Relaxed surfaces of K3TbF6 (P21/c)

Miller indices refer to the conventional cell with roughly a = 6.3 Å, b = 6.6 Å, c = 10.8 Å, beta = 124.2°. A slab's termination, or an adsorbate's site, needn't be the most stable one. Unless it was free, the lattice is the bulk crystal's, which may come from another functional.

A (001) slab (24 F, 12 K and 4 Tb atoms), relaxed in r2SCAN:
40
Lattice="6.3057 0 0 0 6.5845 0 0 0 33.357" pbc="T T F"
F 4.073 2.886 7.89
K 0.144 3.614 8.003
F 2.023 4.887 9.221
F 1.4 2.133 9.621
Tb 3.292 3.207 9.872
K 0.248 6.552 10.105
F 5.082 4.467 10.206
F 4.495 1.557 10.713
F 2.68 3.75 11.928
K 0.131 2.977 12.054
K 3.551 6.224 12.263
F 1.075 0.493 12.456
F 5.538 4.871 13.663
F 4.829 1.17 14.019
K 3.485 3.307 14.401
Tb 0.326 0.028 14.463
F 2.094 5.403 14.893
F 1.444 1.779 15.169
F 5.918 6.157 16.48
K 3.413 0.386 16.585
K 0.551 3.678 16.772
F 4.351 2.865 16.877
F 2.52 5.072 18.188
F 1.87 2.111 18.464
Tb 3.638 3.32 18.894
K 0.478 0.014 18.956
F 5.44 4.462 19.338
F 4.731 1.579 19.694
F 2.889 3.785 20.901
K 0.412 2.931 21.094
K 3.832 6.269 21.303
F 1.283 0.458 21.429
F 5.774 4.85 22.644
F 5.187 1.174 23.151
K 3.716 3.26 23.252
Tb 0.671 6.499 23.485
F 2.563 5.425 23.736
F 1.94 1.595 24.135
K 3.819 0.322 25.354
F 6.196 6.179 25.467

A (10-2) slab (36 F, 18 K and 6 Tb atoms), relaxed in r2SCAN with the first 26 atoms held:
60
Lattice="6.5845 0 0 0 11.0964 0 0 0 30.8456" pbc="T T F"
F 0.428 2.482 12.104
F 2.864 8.03 12.104
K 0 0 12.875
K 3.292 5.548 12.875
F 3.72 3.066 13.647
F 6.157 8.614 13.647
K 6.216 3.835 14.216
K 3.661 9.384 14.216
F 2.113 0.438 14.256
F 1.179 5.986 14.256
F 5.059 0.64 14.944
F 4.818 6.188 14.944
Tb 3.292 1.857 15.423
Tb 0 7.406 15.423
F 1.526 3.075 15.902
F 1.766 8.623 15.902
F 4.472 3.277 16.59
K 2.924 5.428 16.63
F 5.405 8.825 16.59
K 0.369 10.976 16.63
F 2.864 0.649 17.199
F 0.428 6.197 17.199
K 0 3.715 17.97
K 3.292 9.263 17.97
F 6.157 1.233 18.742
F 3.72 6.781 18.742
K 3.53 2.1 8.152
F 5.295 4.096 8.498
F 3.697 10.707 8.702
F 1.199 2.129 9.106
K 3.732 5.959 9.32
F 1.991 7.874 9.329
K 6.244 10.862 9.271
F 5.066 8.223 9.825
F 4.993 1.923 10.189
Tb 6.509 3.507 10.242
Tb 3.246 9.309 10.343
F 1.712 4.778 10.543
F 1.502 10.506 10.905
F 5.372 5.075 11.309
K 0.357 7.277 11.417
K 2.893 1.598 11.695
F 4.377 10.536 11.742
F 1.085 9.823 19.103
K 6.185 7.665 19.151
K 3.649 1.986 19.428
F 2.079 4.188 19.537
F 4.795 9.853 19.941
F 5.004 4.485 20.302
Tb 6.539 11.05 20.502
Tb 3.217 5.756 20.604
F 1.701 7.34 20.657
F 1.774 1.04 21.02
F 5.284 1.389 21.516
K 0.439 3.304 21.526
K 2.952 9.497 21.575
F 4.491 7.134 21.74
F 0.404 9.652 22.143
F 2.003 5.167 22.348
K 0.238 7.163 22.694

A (010) slab (24 F, 12 K and 4 Tb atoms), relaxed in r2SCAN with the first 16 atoms held:
40
Lattice="6.3057 0 0 -0.2316 8.9663 0 0 0 28.9694" pbc="T T F"
F 3.876 2.023 12.411
K 6 6.792 12.47
Tb 3.153 0 12.839
K 3.037 4.483 12.839
K 0.074 2.174 13.207
F 2.198 6.943 13.267
F 4.701 8.507 14.018
F 5.086 5.185 14.365
F 2.049 0.702 14.605
F 1.664 4.024 14.952
F 5.467 2.46 15.703
K 3.111 6.657 15.762
K 0 0 16.131
Tb -0.116 4.483 16.131
K 2.963 2.309 16.499
F 0.607 6.506 16.559
F 5.244 5.754 8.085
F 1.922 4.239 8.571
F 5.598 2.453 9.181
K 3.132 6.414 9.267
Tb -0.009 4.523 9.486
K 6.021 8.908 9.559
K 3.127 2.56 10.021
F 0.717 6.546 10.125
F 4.532 4.847 10.797
F 4.004 8.294 11.022
F 1.031 3.825 11.335
F 1.398 0.471 11.601
F 4.435 4.954 17.368
F 4.068 8.308 17.634
F 0.967 3.811 17.947
F 1.495 0.364 18.173
F 3.986 2.063 18.845
K -0.142 7.043 18.948
K 2.984 4.425 19.41
Tb 3.259 0.04 19.483
K 0.095 1.931 19.702
F 2.33 6.936 19.788
F 4.959 8.722 20.398
F 2.207 1.271 20.884

A (011) slab (24 F, 12 K and 4 Tb atoms), relaxed in r2SCAN with the first 18 atoms held:
40
Lattice="6.3057 0 0 -0.2316 11.1243 0 0 0 26.1743" pbc="T T F"
F 4.642 1.352 11.112
F 5.467 9.524 11.286
K -0.074 3.876 11.423
F 2.049 7.457 11.442
F 4.932 6.174 11.656
F 2.43 4.469 11.976
K 2.963 9.874 12.017
F 1.22 0.764 12.273
K 3.269 2.233 13.087
K 0 7.795 13.087
F 5.317 3.701 13.902
K 3.343 5.715 14.157
F 3.876 11.121 14.198
F 1.373 9.416 14.518
F 4.257 8.133 14.732
K 0.306 0.59 14.751
F 0.839 6.065 14.888
F 1.895 3.113 15.062
K 3.228 9.412 7.995
F 4.927 11.079 8.626
K 3.423 2.031 8.965
F 3.901 7.302 8.952
F 1.301 5.502 9.34
F 0.999 2.069 9.617
F 4.314 4.22 9.558
F 1.531 10.186 9.61
K 0.011 7.603 9.75
Tb 0.113 0.294 10.422
Tb 3.136 5.81 10.396
Tb 0.137 4.164 15.759
Tb 3.139 9.785 15.772
F 4.657 5.207 16.445
F 2.529 0.564 16.531
F 5.803 2.239 16.701
K -0.14 7.594 16.705
F 4.986 9.928 16.94
K 3.309 3.034 17.159
F 1.869 9.075 17.405
F 1.249 4.579 17.549
K 0.636 0.137 18.069

A (11-1) slab (36 F, 18 K and 6 Tb atoms), relaxed in r2SCAN:
60
Lattice="8.9692 0 0 0.1628 9.1154 0 0 0 28.8987" pbc="T T F"
F 4.361 0.891 7.935
F 8.022 4.304 7.857
K 6.919 6.664 8.124
K 6.518 2.257 8.198
F 6.859 8.979 9.182
F 4.569 7.015 9.256
F 0.355 6.593 9.388
F 2.024 3.809 9.804
Tb 8.949 4.49 9.843
K 0.349 9.11 9.858
Tb 4.731 9.097 9.86
K 4.411 4.578 10.028
F 8.318 2.411 10.201
F 6.883 5.143 10.286
F 4.953 2.081 10.489
F 2.568 0.065 10.736
K 2.169 6.864 11.915
F 5.484 8.617 11.885
K 2.455 2.42 12.006
F 0.357 4.98 11.95
K 6.805 1.806 12.294
F 8.841 8.512 12.331
F 3.793 4.869 12.487
K 7.013 6.532 12.499
F 6.632 4.087 13.571
F 0.781 1.83 13.987
F 4.08 2.286 14.067
F 2.253 8.088 14.224
K 0.163 4.359 14.449
Tb 4.647 4.359 14.449
Tb 0.244 8.917 14.449
K 4.729 8.917 14.449
F 7.042 0.63 14.674
F 5.215 6.432 14.832
F 8.514 6.888 14.911
F 2.663 4.631 15.328
K 2.282 2.186 16.399
F 5.502 3.85 16.412
F 0.454 0.207 16.567
K 2.49 6.912 16.604
F 8.938 3.738 16.948
K 6.84 6.298 16.892
F 3.811 0.102 17.013
K 7.126 1.855 16.984
F 6.727 8.653 18.162
F 4.342 6.637 18.41
F 2.412 3.575 18.613
F 0.977 6.307 18.698
K 4.884 4.141 18.871
Tb 4.727 8.737 19.038
K 9.109 8.723 19.04
Tb 0.346 4.228 19.056
F 7.271 4.909 19.095
F 8.939 2.125 19.511
F 4.726 1.703 19.642
F 2.599 8.854 19.717
K 2.777 6.461 20.701
K 2.376 2.054 20.775
F 1.273 4.414 21.042
F 4.934 7.827 20.963

A (10-1) slab (24 F, 12 K and 4 Tb atoms), relaxed in r2SCAN with the first 16 atoms held:
40
Lattice="6.5845 0 0 0 8.9692 0 0 0 28.5495" pbc="T T F"
F 3.72 2.085 11.924
K 0.369 6.737 12.569
Tb 3.292 0.081 12.699
K 3.292 4.566 12.699
K 6.216 2.395 12.829
F 2.864 7.047 13.474
F 1.526 0.811 13.784
F 1.179 4.142 14.084
F 4.472 0.587 14.466
F 4.818 3.918 14.765
F 6.157 6.651 15.076
K 2.924 2.334 15.72
K 0 0.163 15.851
Tb 0 4.647 15.851
K 3.661 6.961 15.981
F 0.428 2.644 16.626
F 1.623 4.294 8.179
F 4.719 3.906 8.66
K 3.357 6.11 9.032
F 5.974 6.575 9.024
K 2.915 2.391 9.523
Tb 6.576 4.527 9.571
K 6.565 8.928 9.756
F 0.399 2.438 10.188
F 2.345 8.664 10.714
F 1.696 5.292 10.782
F 5.538 4.795 11.476
F 5.247 8.546 11.827
F 1.955 5.152 16.722
F 2.246 8.903 17.074
F 5.637 5.034 17.836
F 4.988 8.406 17.767
F 3.691 2.291 18.361
K 3.272 4.771 18.794
Tb 3.284 0.202 18.978
K 6.207 2.337 19.027
F 2.682 7.123 19.526
K 0.065 7.589 19.517
F 1.426 0.823 19.89
F 4.915 0.434 20.37

A (11-3) slab (48 F, 24 K and 8 Tb atoms), relaxed in r2SCAN with the first 34 atoms held:
80
Lattice="9.1169 0 0 0.2341 12.9008 0 0 0 29.1024" pbc="T T F"
F 8.919 7.786 12.07
F 7.275 3.457 12.169
K 6.918 6.201 12.774
K 2.177 6.432 12.809
Tb 0.197 3.274 12.969
K 4.756 3.274 12.969
F 2.397 9.068 12.973
Tb 0.314 9.725 12.969
K 4.873 9.725 12.969
F 7.349 10.382 12.965
K 7.334 0.117 13.128
K 2.593 0.348 13.163
F 2.236 3.092 13.768
F 0.826 11.664 13.867
F 5.027 0.916 14.11
F 8.935 5.104 14.098
F 5.762 7.792 14.522
F 8.505 2.031 14.58
F 5.332 4.719 15.004
F 9.24 8.907 14.992
F 4.558 11.06 15.235
F 2.913 6.731 15.334
K 2.557 9.475 15.939
K 6.933 9.706 15.974
K 0.277 0.098 16.134
Tb 4.836 0.098 16.134
F 2.753 0.755 16.13
K 0.394 6.549 16.134
Tb 4.953 6.549 16.134
F 7.152 12.342 16.138
K 2.973 3.391 16.293
K 7.348 3.623 16.329
F 6.992 6.366 16.933
F 5.348 2.038 17.033
F 4.451 7.94 8.303
F 5.799 1.249 8.422
F 5.13 10.945 8.855
F 4.138 4.554 8.993
F 2.592 0.361 9.177
K 6.29 3.316 9.732
Tb 4.936 12.878 9.747
K 2.425 2.905 9.802
F 6.768 5.899 9.82
Tb 4.621 6.5 9.827
K 0.351 12.745 9.821
K 0.134 6.487 9.885
K 3.119 9.654 9.863
K 7.014 9.881 10.177
F 2.538 7.099 10.274
F 6.965 12.505 10.629
F 0.488 10.405 10.848
F 4.387 1.796 10.984
F 5.366 8.188 11.053
F 0.916 4.47 11.264
F 4.074 11.696 11.438
F 0.581 1.494 11.722
F 4.478 5.521 11.824
F 0.672 4.303 17.278
F 4.568 8.33 17.38
F 1.31 11.028 17.664
F 4.234 5.353 17.838
F 8.901 1.636 18.05
F 0.763 8.028 18.119
F 4.896 12.319 18.254
F 7.536 10.219 18.473
F 2.612 2.724 18.828
K 7.487 12.843 18.925
K 2.031 0.169 19.239
K 5.016 3.336 19.217
Tb 0.529 3.324 19.275
F 7.499 3.925 19.283
K 2.725 6.918 19.301
K 5.033 9.979 19.282
K 7.976 6.508 19.371
Tb 0.448 9.846 19.356
F 2.558 9.463 19.925
F 1.012 5.27 20.11
F 0.254 11.779 20.247
F 8.467 8.574 20.681
F 0.699 1.883 20.799

A (111) slab (48 F, 24 K and 8 Tb atoms), relaxed in r2SCAN with the first 34 atoms held:
80
Lattice="9.1169 0 0 -0.5545 12.6624 0 0 0 29.0846" pbc="T T F"
F 8.686 7.336 12.081
F 1.842 9.352 12.273
K 2.003 6.38 12.634
F 2.076 2.219 12.735
Tb 0.037 3.015 12.93
K 4.595 3.015 12.93
K 6.378 6.341 12.865
Tb -0.24 9.346 12.93
K 4.318 9.346 12.93
K 2.258 12.351 12.995
F 7.115 3.812 13.125
K 6.634 12.313 13.226
F 6.794 9.34 13.587
F -0.049 11.357 13.779
F 0.846 4.608 14.198
F 4.003 7.059 14.23
F 5.172 0.957 14.343
F 8.775 1.857 14.742
F 0.272 8.417 14.855
F 3.429 10.869 14.886
F 4.324 4.12 15.305
F 6.598 6.137 15.498
K 6.758 3.164 15.859
F 6.277 11.665 15.96
K 2.017 3.126 16.09
K -0.043 6.131 16.155
Tb 4.515 6.131 16.155
K 7.013 9.136 16.22
K -0.32 12.462 16.155
Tb 4.238 12.462 16.155
F 2.753 0.596 16.35
K 2.272 9.097 16.451
F 2.433 6.124 16.812
F 4.706 8.141 17.004
F 3.994 10.598 8.547
F 6.204 7.268 8.592
F 2.803 0.932 8.684
F 4.643 4.15 8.691
F 6.529 0.237 9.082
F 2.539 6.57 9.338
Tb 4.704 6.08 9.63
K 6.137 9.682 9.595
Tb 3.871 12.48 9.616
K 8.735 6.243 9.721
K 2.371 9.146 9.808
K -0.248 12.515 9.809
K 6.669 2.775 9.929
K 2.641 3.155 9.996
F 6.561 5.294 10.513
F 2.043 11.645 10.547
F 4.586 1.612 10.872
F 4.643 7.915 10.888
F 8.276 10.202 10.977
F 0.457 4.188 11.101
F 4.746 11.407 11.371
F 3.94 5.084 11.457
F 8.386 1.427 11.608
F 5.56 1.387 17.477
F 0.335 10.393 17.628
F 8.646 4.07 17.714
F 3.818 11.289 17.983
F 5.116 5.275 18.108
F 0.243 1.202 18.212
F 8.749 7.561 18.197
F 2.232 3.832 18.537
F 6.831 10.183 18.571
K 1.634 12.322 19.089
K 7.277 0.039 19.156
K 4.523 2.962 19.276
K 1.904 6.33 19.277
K 4.657 9.234 19.364
Tb 0.404 2.997 19.468
K 7.255 5.795 19.49
Tb 8.687 9.397 19.455
F 1.736 8.907 19.747
F 7.417 2.578 20.003
F 2.026 1.883 20.401
F -0.368 11.327 20.394
F 0.281 4.879 20.538
F 7.188 8.209 20.493

A (100) slab (24 F, 12 K and 4 Tb atoms), relaxed in r2SCAN with the first 14 atoms held:
40
Lattice="6.5845 0 0 0 10.83 0 0 0 26.0011" pbc="T T F"
F 1.766 3.608 11.698
F 1.526 9.023 11.698
K 6.216 0.037 11.843
K 3.661 5.452 11.843
F 5.405 3.029 12.121
F 4.472 8.444 12.121
K 3.292 1.878 13.001
K 0 7.293 13.001
F 1.179 0.728 13.88
F 2.113 6.143 13.88
K 0.369 3.72 14.158
K 2.924 9.135 14.158
F 4.818 0.148 14.303
F 5.059 5.563 14.303
K 6.372 0.21 8.301
F 1.889 9.578 8.724
F 5.369 2.73 8.787
F 1.373 4.326 8.845
K 0.497 7.149 9.039
F 5.152 9.038 9.177
K 3.023 2.325 9.309
F 2.861 6.987 9.968
F 0.815 1.496 10.163
Tb 3.282 9.063 10.346
Tb 0.053 3.568 10.354
F 3.834 0.344 10.783
F 6.037 5.618 10.828
F 2.745 3.554 15.173
F 0.541 8.828 15.218
Tb 3.346 5.604 15.647
Tb 6.575 0.109 15.655
F 4.108 7.676 15.838
F 6.153 2.184 16.033
K 6.316 6.847 16.692
F 1.86 0.134 16.824
K 3.789 2.022 16.962
F 4.665 4.846 17.157
F 2.077 6.442 17.214
F 5.181 10.423 17.277
K 3.08 8.962 17.701
